Relaxed structures: P42/mnm RuO2(110) on P4/mbm Mo3B2(100)

2 cells of RuO2(110) on 2 of Mo3B2(100), with [001] along [010]; the film is strained by −0.6% and −3.4% in the plane and +1.6% along its normal. The learned potential PET-MAD placed the film on the substrate, for up to three pairs of terminations. DFT then relaxed up to 6 Å on each side of the interface, with the rest of the substrate held and the rest of the film rigid, and the same atoms of each slab alone.

The interface (16 B, 24 Mo, 32 O and 16 Ru atoms), relaxed in r2SCAN+rVV10:
88
Lattice="0 6.0104 0 -6.2842 0 0 0 0 38.4" pbc="T T F"
Mo -4.713 0.924 7.288
Mo -1.57 0.924 7.288
B -3.142 5.398 7.636
B 0 5.398 7.636
Mo -6.282 3.009 8.044
Mo -3.139 3.009 8.044
B -3.142 0.691 8.865
B 0.001 0.691 8.865
Mo -4.713 4.936 9.22
Mo -1.571 4.936 9.22
Mo -4.714 1.992 10.043
Mo -1.572 1.992 10.043
B -3.143 3.67 10.45
B -0.001 3.67 10.45
Mo -3.142 6.007 11.158
Mo 0 6.007 11.158
B -3.142 2.329 11.786
B 0 2.329 11.786
Mo -4.713 4.043 12.17
Mo -1.571 4.043 12.17
Mo -4.714 1.058 13.055
Mo -1.57 1.058 13.055
B -3.142 5.322 13.461
B 0 5.33 13.469
Mo -3.142 2.997 14.13
Mo 0 3.003 14.111
B -3.142 0.667 14.774
B 0 0.651 14.823
Mo -4.713 5.003 15.187
Mo -1.571 5.003 15.187
Mo -4.707 1.948 16.045
Mo -1.577 1.948 16.045
B 0 3.68 16.401
B -3.142 3.639 16.49
Mo -3.142 5.943 17.104
Mo 0 0.006 17.282
B -3.142 2.199 17.726
B 0 2.322 17.726
Mo -4.819 4.044 18.079
Mo -1.466 4.044 18.079
O -3.142 5.125 18.994
O -3.142 2.092 19.094
Ru 0 2.003 20.016
O -5.045 3.591 20.1
O -1.24 3.591 20.099
Ru 0 5.16 20.074
O -4.992 0.594 20.296
O -1.292 0.594 20.295
Ru -3.142 0.587 20.476
Ru -3.142 3.59 20.501
O -3.142 2.096 21.675
O -3.142 5.102 21.679
O -0.001 2.107 22.175
O -0.001 5.104 22.213
Ru 0 0.609 23.473
O -4.378 3.606 23.544
O -1.907 3.606 23.547
Ru 0 3.597 23.465
O -4.397 0.599 23.551
O -1.888 0.599 23.554
Ru -3.143 2.094 23.589
Ru -3.143 5.115 23.582
O 0 2.104 24.805
O 0 5.109 24.805
O -3.147 2.105 25.471
O -3.147 5.11 25.471
O -5.059 0.603 26.746
Ru -3.147 0.602 26.722
O -1.234 0.603 26.742
O -5.059 3.608 26.746
Ru -3.147 3.607 26.722
O -1.234 3.608 26.742
Ru -0.005 2.105 26.767
Ru -0.005 5.11 26.767
O -3.144 2.104 27.973
O -3.144 5.109 27.973
O -0.008 2.102 28.716
O -0.008 5.107 28.716
Ru -3.149 2.1 29.843
Ru -3.149 5.106 29.843
O -4.368 0.598 29.997
O -1.93 0.599 30.002
Ru -0.008 0.6 30.034
O -4.368 3.603 29.997
O -1.93 3.604 30.002
Ru -0.008 3.605 30.034
O -0.008 2.103 31.179
O -0.008 5.108 31.179

The strained slab of P42/mnm RuO2(110) alone (32 O and 16 Ru atoms), relaxed in r2SCAN+rVV10:
48
Lattice="0 6.0104 0 -6.2842 0 0 0 0 25.6" pbc="T T F"
O -3.138 2.215 6.743
O -3.138 5.221 6.743
Ru -3.137 0.713 7.877
Ru -3.137 3.718 7.877
O -5.064 0.713 7.956
O -1.21 0.713 7.954
O -5.064 3.718 7.956
O -1.21 3.718 7.954
Ru -6.279 2.215 8.117
Ru -6.279 5.221 8.117
O -3.136 2.215 9.225
O -3.136 5.221 9.225
O -6.281 2.215 9.971
O -6.28 5.221 9.971
Ru -6.28 0.713 11.231
O -4.372 0.713 11.185
O -1.904 0.713 11.188
Ru -3.138 2.216 11.152
Ru -6.28 3.718 11.231
O -4.372 3.718 11.185
O -1.904 3.718 11.188
Ru -3.138 5.221 11.152
O -6.279 2.215 12.468
O -6.279 5.221 12.468
O -3.141 2.217 13.134
O -3.141 5.222 13.134
O -5.054 0.714 14.41
Ru -3.141 0.713 14.386
O -1.229 0.714 14.406
Ru 0 2.216 14.431
O -5.054 3.719 14.41
Ru -3.141 3.719 14.386
O -1.229 3.719 14.406
Ru 0 5.222 14.431
O -3.139 2.216 15.636
O -3.139 5.221 15.636
O -0.002 2.213 16.38
O -0.002 5.219 16.38
Ru -3.143 2.212 17.507
Ru -3.143 5.217 17.507
O -4.362 0.709 17.661
O -1.924 0.711 17.665
Ru -0.002 0.712 17.698
O -4.362 3.714 17.661
O -1.924 3.716 17.665
Ru -0.002 3.717 17.698
O -0.002 2.214 18.843
O -0.002 5.219 18.843

The interface (16 B, 24 Mo, 32 O and 16 Ru atoms), relaxed in r2SCAN+rVV10:
88
Lattice="0 6.0104 0 -6.2842 0 0 0 0 38.4" pbc="T T F"
B -6.282 2.411 7.107
B -3.14 2.411 7.107
Mo -4.715 3.976 7.414
Mo -1.573 3.976 7.414
Mo -4.713 1.036 8.107
Mo -1.571 1.036 8.107
B -6.283 5.343 8.521
B -3.141 5.343 8.521
Mo -3.144 3.031 9.26
Mo -0.002 3.031 9.26
B -3.142 0.703 9.822
B 0 0.703 9.822
Mo -4.712 5.011 10.294
Mo -1.569 5.011 10.294
Mo -4.713 1.947 11.203
Mo -1.571 1.947 11.203
B -3.142 3.688 11.551
B 0 3.688 11.551
Mo -3.142 0 12.226
Mo 0 0 12.226
B -6.284 2.329 12.91
B -3.143 2.329 12.91
Mo -4.713 4.064 13.254
Mo -1.571 4.054 13.254
Mo -1.571 1.042 14.206
Mo -4.713 1.054 14.203
B -6.283 5.359 14.541
B -3.144 5.359 14.541
Mo -3.129 3.015 15.229
Mo -0.013 3.015 15.229
B -6.282 0.712 16.022
B -3.145 0.712 16.021
Mo -4.713 4.995 16.213
Mo -1.571 5.032 16.257
Mo -4.713 2.044 17.139
Mo -1.571 2.026 17.171
B -3.126 3.767 17.394
B -0.017 3.767 17.394
Mo -3.066 5.795 18.402
Mo -0.076 5.795 18.403
O -4.713 1.247 19.01
O -4.714 4.69 19.315
Ru -1.571 1.458 20.203
Ru -1.571 4.363 20.322
O -2.851 2.934 20.389
O -0.291 2.934 20.39
O -2.8 5.941 20.412
O -0.343 5.941 20.413
Ru -4.713 2.973 20.578
Ru -4.713 0.015 20.767
O -4.713 4.444 21.849
O -4.713 1.548 21.877
O -1.572 1.509 22.378
O -1.572 4.508 22.383
O -5.942 0.002 23.716
O -3.487 0.002 23.72
Ru -1.572 0.01 23.656
O -5.978 3.007 23.749
Ru -1.572 2.997 23.663
Ru -4.714 1.525 23.776
O -3.451 3.007 23.753
Ru -4.714 4.491 23.763
O -1.572 1.504 24.991
O -1.572 4.509 24.991
O -4.719 1.506 25.657
O -4.719 4.511 25.657
Ru -4.719 0.002 26.909
O -2.806 0.003 26.929
O -0.347 0.003 26.933
Ru -4.719 3.007 26.909
O -2.806 3.008 26.929
O -0.347 3.008 26.933
Ru -1.577 1.505 26.954
Ru -1.577 4.511 26.954
O -4.716 1.505 28.159
O -4.716 4.51 28.159
O -1.58 1.502 28.902
O -1.58 4.508 28.902
Ru -4.721 1.501 30.03
Ru -4.721 4.506 30.03
O -3.502 0 30.188
Ru -1.579 0 30.221
O -5.939 3.003 30.184
O -3.502 3.005 30.188
Ru -1.579 3.006 30.221
O -5.939 6.008 30.184
O -1.58 1.503 31.366
O -1.58 4.508 31.366

The interface (16 B, 24 Mo, 32 O and 16 Ru atoms), relaxed in r2SCAN+rVV10:
88
Lattice="0 6.0104 0 -6.2842 0 0 0 0 38.4" pbc="T T F"
Mo -3.146 0.13 7.09
Mo -0.004 0.13 7.09
B -3.146 2.267 7.784
B -0.004 2.267 7.784
Mo -4.711 4.006 8.111
Mo -1.569 4.006 8.111
Mo -4.714 0.981 8.94
Mo -1.572 0.981 8.94
B -3.144 5.27 9.284
B -0.001 5.27 9.284
Mo -3.144 2.999 10.012
Mo -0.002 2.999 10.012
B -3.142 0.673 10.706
B 0 0.673 10.706
Mo -4.714 4.98 11.046
Mo -1.571 4.98 11.046
Mo -4.713 1.969 11.974
Mo -1.571 1.969 11.974
B -3.142 3.682 12.33
B 0 3.682 12.33
Mo -3.142 0 13.007
Mo 0 0 13.007
B -3.142 2.349 13.683
B 0 2.336 13.681
Mo -4.722 4.061 14.049
Mo -1.562 4.061 14.049
Mo -4.711 1.056 14.937
Mo -1.573 1.056 14.938
B -3.142 5.346 15.323
B 0 5.336 15.421
Mo -3.142 3.025 16.023
Mo 0 3.019 16.024
B -3.142 0.664 16.6
B 0 0.71 16.614
Mo -4.6 5.038 17.136
Mo -1.684 5.038 17.136
Mo -4.572 1.816 17.902
Mo -1.713 1.816 17.903
B 0 3.567 18.136
B -3.142 3.623 18.308
O 0 4.884 18.646
O 0 2.511 19.098
O -4.389 0.832 19.802
O -1.895 0.832 19.802
Ru -3.142 5.21 19.894
Ru -3.142 2.413 20.124
Ru 0 0.762 20.422
O -4.428 3.862 20.509
O -1.856 3.861 20.509
Ru 0 3.884 20.68
O -6.284 2.252 21.718
O -6.283 5.421 21.746
O -3.145 5.388 22.25
O -3.144 2.297 22.251
Ru -3.143 0.828 23.526
Ru -3.143 3.845 23.525
O -5.021 0.831 23.635
O -1.265 0.831 23.632
Ru -0.001 2.314 23.64
O -5.056 3.837 23.592
O -1.23 3.836 23.59
Ru -0.001 5.359 23.665
O -3.143 2.337 24.866
O -3.143 5.342 24.866
O -0.005 2.338 25.532
O -0.005 5.343 25.532
O -4.377 0.836 26.803
O -1.917 0.836 26.807
Ru -0.005 0.835 26.783
Ru -3.148 2.338 26.828
O -4.377 3.841 26.803
O -1.917 3.841 26.807
Ru -0.005 3.84 26.783
Ru -3.148 5.343 26.828
O -0.002 2.337 28.033
O -0.002 5.342 28.033
O -3.15 2.335 28.777
O -3.15 5.34 28.777
Ru -0.007 2.333 29.904
Ru -0.007 5.338 29.904
O -5.072 0.832 30.062
Ru -3.15 0.833 30.095
O -1.226 0.831 30.058
O -5.072 3.837 30.062
Ru -3.15 3.838 30.095
O -1.226 3.836 30.058
O -3.15 2.336 31.24
O -3.15 5.341 31.24
